Relaxed structures: GaAs0.375Sb0.625/In0.25Al0.125Ga0.625As on GaAs0.625Sb0.375(001)

Each layer is strained to the substrate's lattice, and an alloy is one quasirandom cell.

Bulk GaAs0.375Sb0.625, strained in its (001) plane (GaAs0.375Sb0.625), relaxed in r2SCAN+rVV10:
{"group": "Pm", "cell": {"a": 8.235, "b": 8.235, "c": 12.072, "beta": 90.0}, "sites": [["As", "1a", 0.0041, 0, 0.4327], ["As", "1a", 0.4954, 0, 0.9425], ["As", "1a", 0.4969, 0, 0.4329], ["As", "1b", 0.4947, 0.5, 0.4328], ["As", "2c", 0.2551, 0.2465, 0.1918], ["Ga", "1a", 0.2514, 0, 0.312], ["Ga", "1a", 0.2629, 0, 0.8179], ["Ga", "1a", 0.7359, 0, 0.8214], ["Ga", "1a", 0.7502, 0, 0.3248], ["Ga", "1b", 0.2498, 0.5, 0.8078], ["Ga", "1b", 0.2616, 0.5, 0.3045], ["Ga", "1b", 0.7362, 0.5, 0.3172], ["Ga", "1b", 0.7502, 0.5, 0.8122], ["Ga", "2c", 0.0012, 0.236, 0.5559], ["Ga", "2c", 0.0129, 0.2498, 0.0736], ["Ga", "2c", 0.4889, 0.2377, 0.0647], ["Ga", "2c", 0.4979, 0.2497, 0.5473], ["Sb", "1a", 0.0032, 0, 0.942], ["Sb", "1b", 0.0028, 0.5, 0.4339], ["Sb", "1b", 0.0042, 0.5, 0.9418], ["Sb", "1b", 0.496, 0.5, 0.941], ["Sb", "2c", 0.2538, 0.2452, 0.6832], ["Sb", "2c", 0.7455, 0.2456, 0.6835], ["Sb", "2c", 0.7468, 0.2463, 0.1913]]}

Bulk In0.25Al0.125Ga0.625As, strained in its (001) plane (2 Al, 16 As, 10 Ga and 4 In atoms), relaxed in r2SCAN+rVV10:
32
Lattice="8.235 0 0 0 8.235 0 0 0 11.4078" pbc="T T T"
Ga 0.014 4.137 0.683
Al 4.099 4.138 0.675
In 0.023 8.219 0.693
In 4.095 8.22 0.688
As 6.184 4.209 2.026
As 2.044 4.115 2.113
As 6.176 8.136 2.23
As 2.06 0.003 2.319
Al 2.037 2.109 3.598
In 6.198 2.112 3.592
Ga 2.043 6.124 3.591
Ga 6.195 6.117 3.586
As 4.121 6.068 4.935
As 4.021 2.165 5.012
As 0.001 6.158 5.02
As 0.093 2.065 5.101
Ga 0.014 4.128 6.44
Ga 4.104 4.133 6.433
In 4.105 8.216 6.44
Ga 0.015 8.216 6.456
As 2.059 4.134 7.817
As 6.175 4.12 7.795
As 6.266 0.001 7.923
As 1.97 8.228 7.946
Ga 2.044 2.111 9.245
Ga 6.192 2.108 9.242
Ga 2.045 6.133 9.24
Ga 6.192 6.131 9.237
As 0.001 2.163 10.638
As 4.117 2.153 10.614
As 0.012 6.075 10.611
As 4.107 6.086 10.587

A superlattice of the two layers (4 Al, 35 As, 37 Ga, 7 In and 13 Sb atoms), relaxed in r2SCAN:
96
Lattice="8.235 0 0 0 8.235 0 0 0 35.2253" pbc="T T T"
Ga 4.004 0.005 0.778
Ga 4.003 4.114 0.822
Ga 0.116 8.211 0.807
Ga 0.117 4.137 0.857
Sb 6.163 0.011 2.261
As 2.076 4.125 2.337
Sb 6.162 4.105 2.292
As 2.075 8.224 2.303
Ga 2.066 2.052 3.732
Ga 2.121 6.181 3.711
Ga 6.078 6.183 3.824
Ga 6.175 2.052 3.877
As 0.028 2.056 5.203
As 4.092 2.055 5.199
As 4.079 6.18 5.214
Sb 0.008 6.181 5.272
Ga 4.104 0.005 6.597
Ga 4.104 4.113 6.596
Ga 0.006 0.129 6.715
Ga 0.007 3.991 6.712
Sb 2.093 0.042 8.241
Sb 2.092 4.077 8.25
Sb 6.138 0.042 8.251
Sb 6.138 4.078 8.258
Ga 2.058 6.184 9.758
Ga 6.181 6.183 9.808
Ga 2.167 2.053 9.878
Ga 6.061 2.055 9.921
Sb 0.025 2.048 11.381
As 4.085 2.048 11.38
Sb 0.035 6.194 11.386
Sb 4.09 6.191 11.371
Ga 4.04 4.011 12.836
Ga 4.044 0.112 12.889
Ga 0.103 0.01 13.008
Ga 0.106 4.115 12.952
As 2.114 0.049 14.426
As 2.112 4.079 14.355
Sb 6.15 4.083 14.377
Sb 6.149 0.048 14.46
Ga 2.17 6.15 15.716
Ga 2.073 2.101 15.877
Ga 6.033 6.148 15.929
Ga 6.181 2.106 16.062
Sb 0.049 6.111 17.244
As 4.034 6.079 17.319
As 0.052 2.15 17.354
As 4.079 2.157 17.365
Al 4.071 4.133 18.833
In 4.064 8.218 18.84
In 0.058 0.057 18.913
Ga 0.054 4.08 18.86
As 6.184 4.195 20.169
As 2.057 4.098 20.32
As 6.161 8.14 20.382
As 2.082 0.01 20.54
Ga 6.202 6.112 21.742
Al 2.052 2.107 21.817
In 6.181 2.109 21.766
Ga 2.045 6.118 21.787
As 4.133 6.063 23.119
As 4.03 2.164 23.227
As 8.231 6.154 23.203
As 0.081 2.062 23.284
Ga 0.009 4.125 24.629
Ga 4.108 4.138 24.636
Ga 0.011 8.213 24.65
In 4.108 8.205 24.64
As 2.056 4.133 26.017
As 6.179 4.12 25.996
As 1.967 8.222 26.148
As 6.269 8.231 26.125
Ga 6.194 2.108 27.443
Ga 6.195 6.126 27.44
Ga 2.04 2.11 27.456
Ga 2.04 6.128 27.454
As 4.124 2.151 28.819
As 0.003 6.065 28.829
As 4.114 6.083 28.794
As 8.226 2.167 28.857
Ga 0.003 4.136 30.33
Al 4.111 4.134 30.292
In 0.005 8.215 30.309
In 4.109 8.219 30.305
As 2.066 4.114 31.724
As 6.166 4.207 31.698
As 6.176 8.134 31.878
As 2.056 8.233 31.905
Al 2.048 2.095 33.183
Ga 2.061 6.132 33.189
In 6.19 2.099 33.266
Ga 6.172 6.127 33.265
As 0.044 6.145 34.627
As 4.074 6.15 34.629
As 0.141 2.082 34.712
As 3.98 2.081 34.668
